Relaxed structures from a DFT study of B on Ge's site at the extrinsic stacking fault on (111) in Ge (Fd-3m)

They can include metastable forms, forms that only their symmetry keeps from distorting, and reference structures, such as a clean host or a free molecule. Many lattices were held, and may come from another functional. Learned potentials proposed many of the starting structures, and made any amorphous part.

A periodic cell with the fault and a point defect at one site (1 B and 167 Ge atoms, charge -1), relaxed in r2SCAN:
168
Lattice="12.0491 -6.9566 0 0 13.9131 0 0 0 22.9983" pbc="T T T"
Ge 0 0 2.133
Ge 6.03 -3.482 2.434
Ge 10.054 -3.482 2.425
Ge 4.006 -0.01 2.425
Ge 8.032 -0.001 2.431
Ge 1.995 3.475 2.425
Ge 6.019 3.475 2.434
Ge 10.037 3.492 2.425
Ge 8.043 6.947 2.425
Ge 0 6.963 2.434
Ge 4.017 6.957 2.431
Ge 2.011 10.449 2.425
Ge 8.043 -4.643 3.242
Ge 6.021 -1.158 3.245
Ge 10.042 -1.163 3.245
Ge 1.955 -1.128 3.188
Ge 0.001 2.258 3.188
Ge 4.008 2.314 3.242
Ge 8.036 2.321 3.244
Ge 2.008 5.794 3.245
Ge 6.028 5.799 3.245
Ge 10.095 5.828 3.188
Ge 0.001 9.287 3.242
Ge 4.014 9.278 3.245
Ge 8.035 -4.639 5.703
Ge 6.023 -1.159 5.704
Ge 10.04 -1.162 5.704
Ge 1.987 -1.148 5.662
Ge 0 2.295 5.662
Ge 4.014 2.317 5.702
Ge 8.034 2.319 5.704
Ge 2.008 5.795 5.704
Ge 6.026 5.798 5.704
Ge 10.061 5.809 5.662
Ge 0 9.278 5.702
Ge 4.015 9.276 5.704
Ge 10.046 -5.8 6.523
Ge 4 -2.309 6.506
Ge 8.031 -2.32 6.53
Ge 2.004 1.157 6.523
Ge 6.025 1.162 6.53
Ge 10.044 1.159 6.53
Ge 0.001 4.619 6.506
Ge 4.019 4.636 6.53
Ge 8.05 4.647 6.506
Ge 2.007 8.116 6.53
Ge 6.025 8.118 6.53
Ge 0 11.599 6.523
Ge 10.044 -5.798 9.007
Ge 4.01 -2.315 8.996
Ge 8.033 -2.319 9.013
Ge 2.007 1.158 9.007
Ge 6.026 1.16 9.013
Ge 10.042 1.159 9.013
Ge 0.001 4.63 8.996
Ge 4.018 4.638 9.013
Ge 8.04 4.641 8.996
Ge 2.009 8.115 9.013
Ge 6.025 8.116 9.013
Ge 0.001 11.596 9.007
Ge 8.034 -4.639 9.836
Ge 2.007 -1.159 9.837
Ge 6.02 -1.162 9.835
Ge 10.045 -1.163 9.835
Ge 0 2.317 9.837
Ge 4.015 2.317 9.836
Ge 8.033 2.323 9.835
Ge 2.004 5.794 9.835
Ge 6.029 5.794 9.835
Ge 10.042 5.797 9.837
Ge 0 9.277 9.836
Ge 4.016 9.28 9.835
Ge 8.037 -4.639 12.293
Ge 2.01 -1.159 12.294
Ge 6.025 -1.163 12.294
Ge 10.047 -1.159 12.294
Ge 0.002 2.319 12.294
Ge 4.016 2.318 12.293
Ge 8.033 2.322 12.295
Ge 2.006 5.797 12.294
Ge 6.028 5.794 12.294
Ge 10.042 5.797 12.294
Ge 0.002 9.278 12.293
Ge 4.02 9.279 12.294
Ge 6.031 -3.482 13.128
Ge 10.042 -3.479 13.123
Ge 0.001 0 13.119
Ge 4.017 -0.001 13.123
Ge 8.034 -0.001 13.115
Ge 2.009 3.478 13.123
Ge 6.021 3.475 13.128
Ge 10.042 3.478 13.123
Ge 0.001 6.962 13.128
Ge 4.017 6.956 13.115
Ge 8.034 6.956 13.123
Ge 2.009 10.435 13.123
Ge 6.037 -3.486 15.616
Ge 10.044 -3.479 15.607
Ge 0.001 -0.001 15.601
Ge 4.016 -0.003 15.607
Ge 8.034 -0.001 15.601
Ge 2.007 3.478 15.607
Ge 6.014 3.471 15.616
Ge 10.041 3.48 15.607
Ge 0.001 6.97 15.616
Ge 4.017 6.956 15.601
Ge 8.035 6.954 15.607
Ge 2.01 10.437 15.607
Ge 2.008 -1.159 16.433
Ge 6.028 -1.162 16.431
Ge 10.044 -1.157 16.431
Ge 0.002 2.317 16.433
Ge 8.032 2.318 16.431
Ge 2.009 5.8 16.43
Ge 6.024 5.795 16.431
Ge 10.044 5.798 16.433
Ge 4.02 9.275 16.431
Ge 8.049 -4.646 16.454
Ge 4.003 2.31 16.454
Ge 0.002 9.293 16.454
Ge 8.065 -4.656 18.925
Ge 1.996 -1.152 18.892
Ge 6.025 -1.165 18.892
Ge 10.045 -1.158 18.892
Ge 0 2.305 18.892
Ge 3.986 2.301 18.925
Ge 8.03 2.32 18.891
Ge 2.005 5.799 18.891
Ge 6.025 5.793 18.891
Ge 10.053 5.803 18.892
Ge 0 9.311 18.925
Ge 4.021 9.277 18.891
Ge 4.009 -2.314 19.709
Ge 8.038 -2.324 19.709
Ge 6.019 1.158 19.708
Ge 10.044 1.165 19.709
Ge 0.001 4.629 19.709
Ge 4.013 4.633 19.708
Ge 8.041 4.642 19.709
Ge 2.007 8.122 19.708
Ge 6.032 8.115 19.709
Ge 10.076 -5.817 19.781
Ge 1.976 1.14 19.781
Ge 0.001 11.633 19.781
Ge 4.012 -2.317 22.172
Ge 8.065 -2.347 22.167
Ge 5.984 1.145 22.167
Ge 10.05 1.201 22.167
Ge 0 4.633 22.172
Ge 3.985 4.61 22.167
Ge 8.037 4.639 22.172
Ge 6.066 8.102 22.168
Ge 2 8.158 22.167
Ge 10.288 -5.941 22.26
Ge 1.763 1.018 22.26
Ge -0.001 11.88 22.26
Ge 10.074 -3.556 22.965
Ge 6.03 -3.481 22.972
B 0.002 0.001 22.977
Ge 3.934 0.01 22.966
Ge 8.033 0 22.97
Ge 1.977 3.402 22.966
Ge 6.02 3.475 22.972
Ge 10.092 3.545 22.966
Ge 0.001 6.962 22.971
Ge 4.017 6.957 22.97
Ge 8.117 6.966 22.966
Ge 1.958 10.502 22.966
